Relaxed crystal structures

SrZn2P2 (P-3m1), relaxed in r2SCANh:
{"group": "P-3m1", "cell": {"a": 4.081, "c": 7.097}, "sites": [["Sr", "1a", 0, 0, 0], ["Zn", "2d", "1/3", "2/3", 0.3709], ["P", "2d", "1/3", "2/3", 0.7248]]}

LiSrP (P63/mmc), relaxed in r2SCANh:
{"group": "P6_3/mmc", "cell": {"a": 4.369, "c": 8.038}, "sites": [["Sr", "2a", 0, 0, 0], ["Li", "2d", "1/3", "2/3", 0.75], ["P", "2c", "1/3", "2/3", 0.25]]}

Li2BaSrP2 (P-3m1), relaxed in r2SCANh:
{"group": "P-3m1", "cell": {"a": 4.445, "c": 8.343}, "sites": [["Sr", "1a", 0, 0, 0], ["Ba", "1b", 0, 0, 0.5], ["Li", "2d", "1/3", "2/3", 0.7738], ["P", "2d", "1/3", "2/3", 0.2352]]}

SrMg2P2 (P-3m1), relaxed in r2SCANh:
{"group": "P-3m1", "cell": {"a": 4.294, "c": 7.249}, "sites": [["Sr", "1a", 0, 0, 0], ["Mg", "2d", "1/3", "2/3", 0.3714], ["P", "2d", "1/3", "2/3", 0.7343]]}

SrCd2P2 (P-3m1), relaxed in r2SCANh:
{"group": "P-3m1", "cell": {"a": 4.351, "c": 7.293}, "sites": [["Sr", "1a", 0, 0, 0], ["Cd", "2d", "1/3", "2/3", 0.3653], ["P", "2d", "1/3", "2/3", 0.7455]]}

SrMgCdP2 (P3m1), relaxed in r2SCANh:
{"group": "P3m1", "cell": {"a": 4.32, "c": 7.26}, "sites": [["Sr", "1a", 0, 0, 0], ["Mg", "1b", "1/3", "2/3", 0.3729], ["Cd", "1c", "2/3", "1/3", 0.6323], ["P", "1b", "1/3", "2/3", 0.742], ["P", "1c", "2/3", "1/3", 0.2621]]}

Li2SrMgP2 (P-3m1), relaxed in r2SCANh:
{"group": "P-3m1", "cell": {"a": 4.23, "c": 7.141}, "sites": [["Sr", "1a", 0, 0, 0], ["Mg", "1b", 0, 0, 0.5], ["Li", "2d", "1/3", "2/3", 0.6547], ["P", "2d", "1/3", "2/3", 0.284]]}

SrCa2P2 (P-3m1), relaxed in r2SCANh:
{"group": "P-3m1", "cell": {"a": 4.7, "c": 7.487}, "sites": [["Sr", "1a", 0, 0, 0], ["Ca", "2d", "1/3", "2/3", 0.3536], ["P", "2d", "1/3", "2/3", 0.7545]]}

SrCaMgP2 (P3m1), relaxed in r2SCANh:
{"group": "P3m1", "cell": {"a": 4.509, "c": 7.379}, "sites": [["Sr", "1a", 0, 0, 0], ["Ca", "1b", "1/3", "2/3", 0.3703], ["Mg", "1c", "2/3", "1/3", 0.6422], ["P", "1b", "1/3", "2/3", 0.7518], ["P", "1c", "2/3", "1/3", 0.2595]]}

SrCaCdP2 (P3m1), relaxed in r2SCANh:
{"group": "P3m1", "cell": {"a": 4.516, "c": 7.349}, "sites": [["Sr", "1a", 0, 0, 0], ["Ca", "1b", "1/3", "2/3", 0.3768], ["Cd", "1c", "2/3", "1/3", 0.6431], ["P", "1b", "1/3", "2/3", 0.7613], ["P", "1c", "2/3", "1/3", 0.2586]]}

BaSrCaP2 (P3m1), relaxed in r2SCANh:
{"group": "P3m1", "cell": {"a": 4.891, "c": 7.894}, "sites": [["Ba", "1a", 0, 0, 0], ["Sr", "1b", "1/3", "2/3", 0.3601], ["Ca", "1c", "2/3", "1/3", 0.6459], ["P", "1b", "1/3", "2/3", 0.7509], ["P", "1c", "2/3", "1/3", 0.2542]]}

Sr3P2 (P-3m1), relaxed in r2SCANh:
{"group": "P-3m1", "cell": {"a": 4.996, "c": 7.306}, "sites": [["Sr", "1a", 0, 0, 0], ["Sr", "2d", "1/3", "2/3", 0.3349], ["P", "2d", "1/3", "2/3", 0.7721]]}

BaSrCaP2 (Cmc21), relaxed in r2SCANh:
{"group": "Cmc2_1", "cell": {"a": 4.615, "b": 17.958, "c": 7.677}, "sites": [["Ba", "4a", 0, 0.2978, 0.48], ["Sr", "4a", 0, 0.4617, 0.1543], ["Ca", "4a", 0, 0.0943, 0.3065], ["P", "4a", 0, 0.0557, -0.0563], ["P", "4a", 0, 0.3286, -0.0955]]}

BaSrCaP2 (P21/m), relaxed in r2SCANh:
{"group": "P2_1/m", "cell": {"a": 8.499, "b": 4.882, "c": 7.864, "beta": 90.13}, "sites": [["Ba", "2e", 0.7423, 0.25, 0.0054], ["Sr", "2e", 0.0852, 0.25, 0.3515], ["Ca", "2e", 0.4185, 0.25, 0.6382], ["P", "2e", 0.0959, 0.25, 0.7533], ["P", "2e", 0.4272, 0.25, 0.2591]]}
